Relaxed structures: Fddd Sc2S3(001) on Pn-3m Cu2O(110)

2 cells of Sc2S3(001) on 3 of Cu2O(110), with [100] along [1-11]; the film is strained by +0.0% and −0.6% in the plane and +0.3% along its normal. The learned potential PET-MAD placed the film on the substrate, for up to three pairs of terminations. DFT then relaxed up to 6 Å on each side of the interface, with the rest of the substrate held and the rest of the film rigid, and the same atoms of each slab alone.

The interface (96 Cu, 48 O, 48 S and 32 Sc atoms), relaxed in r2SCAN+rVV10:
224
Lattice="4.2398 5.996 0 -8.4796 5.996 0 0 0 57.6" pbc="T T F"
Cu -2.422 3.002 6.734
Cu 1.818 3.002 6.734
Cu -2.422 8.998 6.734
O -4.191 3.002 7.387
O 0.049 3.002 7.387
O -6.235 6.001 7.416
O -1.995 6.001 7.416
O 2.245 6.001 7.416
O -4.191 8.998 7.387
Cu -0.877 1.411 7.545
Cu -5.115 4.595 7.549
Cu -0.875 4.595 7.549
Cu -5.117 7.407 7.545
Cu -0.877 7.407 7.545
Cu -5.115 10.591 7.549
Cu -7.337 6.001 8.863
Cu -3.097 6.001 8.863
Cu 1.143 6.001 8.863
Cu -3.316 2.997 9.05
Cu 0.923 2.997 9.05
Cu -3.316 8.993 9.05
Cu -1 1.518 10.406
O -2.087 3.004 10.43
Cu -5.236 4.486 10.401
Cu -0.996 4.486 10.401
O -8.429 6.001 10.363
O -4.189 6.001 10.363
O 0.05 6.001 10.363
Cu -5.24 7.514 10.406
Cu -1 7.514 10.406
O -6.327 9 10.43
O -2.087 9 10.43
Cu -5.236 10.482 10.401
Cu -3.18 2.998 11.885
Cu 1.06 2.998 11.885
Cu -7.42 5.996 11.885
Cu -3.18 5.996 11.885
Cu 1.06 5.996 11.885
Cu -3.18 8.994 11.885
Cu -1.06 1.499 13.384
O -4.24 2.998 13.384
O 0 2.998 13.384
Cu -5.3 4.497 13.384
Cu -1.06 4.497 13.384
Cu 3.18 4.497 13.384
O -6.36 5.996 13.384
O -2.12 5.996 13.384
O 2.12 5.996 13.384
Cu -5.3 7.495 13.384
Cu -1.06 7.495 13.384
O -4.24 8.994 13.384
Cu -3.18 2.998 14.883
Cu 1.06 2.998 14.883
Cu -7.42 5.996 14.883
Cu -3.18 5.996 14.883
Cu 1.06 5.996 14.883
Cu -3.18 8.994 14.883
O 0 0 16.382
Cu -1.06 1.499 16.382
O -2.12 2.998 16.382
O 2.12 2.998 16.382
Cu -5.3 4.497 16.382
Cu -1.06 4.497 16.382
Cu 3.18 4.497 16.382
O -4.24 5.996 16.382
O 0 5.996 16.382
Cu -5.3 7.495 16.382
Cu -1.06 7.495 16.382
O -2.12 8.994 16.382
Cu -3.18 2.998 17.881
Cu 1.06 2.998 17.881
Cu -7.42 5.996 17.881
Cu -3.18 5.996 17.881
Cu 1.06 5.996 17.881
Cu -3.18 8.994 17.881
Cu -1.06 1.499 19.38
O -4.24 2.998 19.38
O 0 2.998 19.38
Cu -5.3 4.497 19.38
Cu -1.06 4.497 19.38
Cu 3.18 4.497 19.38
O -6.36 5.996 19.38
O -2.12 5.996 19.38
O 2.12 5.996 19.38
Cu -5.3 7.495 19.38
Cu -1.06 7.495 19.38
O -4.24 8.994 19.38
Cu -3.18 2.998 20.879
Cu 1.06 2.998 20.879
Cu -7.42 5.996 20.879
Cu -3.18 5.996 20.879
Cu 1.06 5.996 20.879
Cu -3.18 8.994 20.879
O 0 0 22.378
Cu -1.06 1.499 22.378
O -2.12 2.998 22.378
O 2.12 2.998 22.378
Cu -5.3 4.497 22.378
Cu -1.06 4.497 22.378
Cu 3.18 4.497 22.378
O -4.24 5.996 22.378
O 0 5.996 22.378
Cu -5.3 7.495 22.378
Cu -1.06 7.495 22.378
O -2.12 8.994 22.378
Cu -3.18 2.998 23.877
Cu 1.06 2.998 23.877
Cu -7.42 5.996 23.877
Cu -3.18 5.996 23.877
Cu 1.06 5.996 23.877
Cu -3.18 8.994 23.877
Cu -1.008 1.453 25.284
Cu -1.094 4.413 25.308
Cu -5.317 4.578 25.349
O 2.213 5.919 25.289
O -6.309 6.123 25.34
Cu -1.13 7.453 25.303
O -0.137 9.004 25.265
O 0.047 2.952 25.386
O -2.158 5.926 25.375
Cu -5.172 10.449 25.36
Cu -5.22 7.597 25.464
O -4.048 9.011 25.518
Cu 0.925 5.838 26.598
Cu -3.315 2.821 26.744
Cu -7.447 5.998 26.77
Cu -3.306 6.078 26.82
Cu 0.841 3.001 27.063
Cu -3.027 9.021 27.067
O -0.364 5.76 27.892
Cu -1.373 4.213 28
Cu -1.237 7.389 28.037
Cu -1.183 1.306 28.11
O -2.339 2.672 28.246
Cu -5.374 4.649 28.24
O 4.113 5.817 28.165
O -4.421 6.245 28.283
Cu 2.756 4.567 28.405
Cu -5.71 7.68 28.37
O -1.976 9.016 28.615
O 1.556 3.207 28.761
Cu 1.045 6.358 29.117
Cu -3.118 5.516 29.444
Cu -7.348 6.007 29.625
Sc 0.478 3 30.503
S -1.728 4.454 30.727
Sc -1.873 8.86 30.657
S -6.061 7.287 30.836
S 0.25 7.44 30.817
S -3.978 10.26 30.799
S -0.687 1.503 32.348
S 1.352 4.34 32.447
Sc -2.856 2.932 32.474
S -5.071 4.331 32.454
S -2.844 7.379 32.494
Sc -7.193 5.837 32.565
Sc -0.721 5.905 32.569
Sc -4.998 8.805 32.56
Sc 0.289 2.868 34.331
S -1.784 4.331 34.323
S 0.307 7.457 34.311
S -3.938 10.288 34.345
S -6.119 7.393 34.352
Sc -1.812 8.866 34.368
S -0.774 1.434 36.234
Sc -2.885 2.869 36.176
S -4.998 4.302 36.232
S 1.362 4.302 36.232
S -2.894 7.43 36.234
Sc -5.005 8.864 36.176
S -1.854 4.327 38.026
Sc -3.946 5.866 37.977
Sc 2.414 5.866 37.977
S -6.032 7.41 38.026
S 0.328 7.41 38.026
S -3.974 10.323 38.026
Sc 0.295 2.866 38.075
Sc -1.825 8.862 38.075
S -0.833 1.353 39.819
S -4.941 4.384 39.818
S 1.419 4.384 39.818
S -2.953 7.349 39.819
Sc -2.886 2.871 39.875
Sc -5.006 8.867 39.875
Sc -3.947 5.867 41.708
Sc 2.413 5.867 41.708
S -1.895 4.352 41.764
S -5.997 7.382 41.765
S 0.362 7.382 41.765
S -4.015 10.348 41.764
Sc -7.124 5.863 43.506
Sc -0.765 5.863 43.506
S -0.793 1.328 43.556
Sc -2.886 2.868 43.607
S -4.973 4.412 43.56
S 1.387 4.412 43.56
S -2.913 7.324 43.556
Sc -5.006 8.864 43.607
S -6.059 7.3 45.349
S 0.301 7.3 45.349
S -1.834 4.432 45.35
Sc -3.945 5.868 45.406
Sc 2.414 5.868 45.406
S -3.954 10.428 45.35
Sc -7.126 5.865 47.174
Sc -0.766 5.865 47.174
S -0.744 1.309 47.283
S -5.026 4.431 47.288
S 1.334 4.431 47.288
S -2.864 7.304 47.283
S -1.813 4.361 49.028
S -6.074 7.372 49.025
S 0.286 7.372 49.025
S -3.933 10.357 49.028
Sc 0.295 2.869 49.12
Sc -1.825 8.864 49.12
Sc -3.945 5.866 49.153
Sc 2.415 5.866 49.153
Sc -7.125 5.869 50.634
Sc -0.766 5.869 50.634
S -0.62 1.282 50.901
S -5.152 4.457 50.901
S 1.208 4.457 50.901
S -2.74 7.278 50.901

The strained slab of Fddd Sc2S3(001) alone (48 S and 32 Sc atoms), relaxed in r2SCAN+rVV10:
80
Lattice="4.2398 5.996 0 -8.4796 5.996 0 0 0 33.6" pbc="T T F"
S -1.683 4.276 6.692
S -6.215 7.445 6.69
S 0.145 7.446 6.691
S -3.804 10.271 6.692
Sc 0.291 2.865 6.96
Sc -1.83 8.86 6.96
Sc -2.89 2.863 8.439
Sc -5.01 8.857 8.441
Sc -7.13 5.861 8.468
Sc -0.768 5.861 8.47
S -0.758 1.358 8.565
S -5.018 4.369 8.568
S 1.342 4.369 8.568
S -2.878 7.353 8.566
S -1.808 4.299 10.306
S -6.089 7.423 10.304
S 0.27 7.423 10.304
S -3.928 10.294 10.306
Sc 0.29 2.861 10.418
Sc -1.83 8.857 10.418
S -0.779 1.429 12.243
Sc -2.889 2.864 12.185
S -5.002 4.298 12.241
S 1.358 4.298 12.241
S -2.899 7.425 12.243
Sc -5.009 8.86 12.185
S -1.859 4.322 14.034
Sc -3.95 5.861 13.985
Sc 2.409 5.861 13.985
S -6.036 7.405 14.034
S 0.324 7.405 14.034
S -3.979 10.318 14.034
Sc 0.291 2.861 14.083
Sc -1.829 8.857 14.083
S -0.837 1.348 15.828
S -4.945 4.379 15.826
S 1.415 4.379 15.826
S -2.957 7.344 15.828
Sc -2.89 2.866 15.883
Sc -5.01 8.862 15.883
Sc -3.951 5.862 17.716
Sc 2.409 5.862 17.716
S -1.9 4.347 17.772
S -6.002 7.378 17.773
S 0.358 7.378 17.773
S -4.019 10.343 17.772
Sc -7.129 5.859 19.515
Sc -0.769 5.859 19.515
S -0.797 1.324 19.564
Sc -2.89 2.863 19.615
S -4.978 4.407 19.568
S 1.382 4.407 19.568
S -2.917 7.319 19.564
Sc -5.01 8.859 19.615
S -1.839 4.427 21.359
Sc -3.95 5.863 21.415
Sc 2.41 5.863 21.415
S -6.063 7.295 21.357
S 0.296 7.295 21.357
S -3.959 10.423 21.359
Sc -7.131 5.861 23.183
Sc -0.771 5.861 23.183
S -0.748 1.304 23.291
S -5.03 4.426 23.296
S 1.33 4.426 23.296
S -2.868 7.3 23.291
S -1.817 4.357 25.037
S -6.078 7.367 25.034
S 0.282 7.367 25.034
S -3.937 10.352 25.037
Sc 0.291 2.864 25.129
Sc -1.829 8.86 25.129
Sc -3.95 5.861 25.162
Sc 2.41 5.861 25.162
Sc -7.13 5.864 26.642
Sc -0.77 5.864 26.642
S -0.624 1.278 26.91
S -5.156 4.452 26.91
S 1.203 4.452 26.91
S -2.744 7.274 26.91
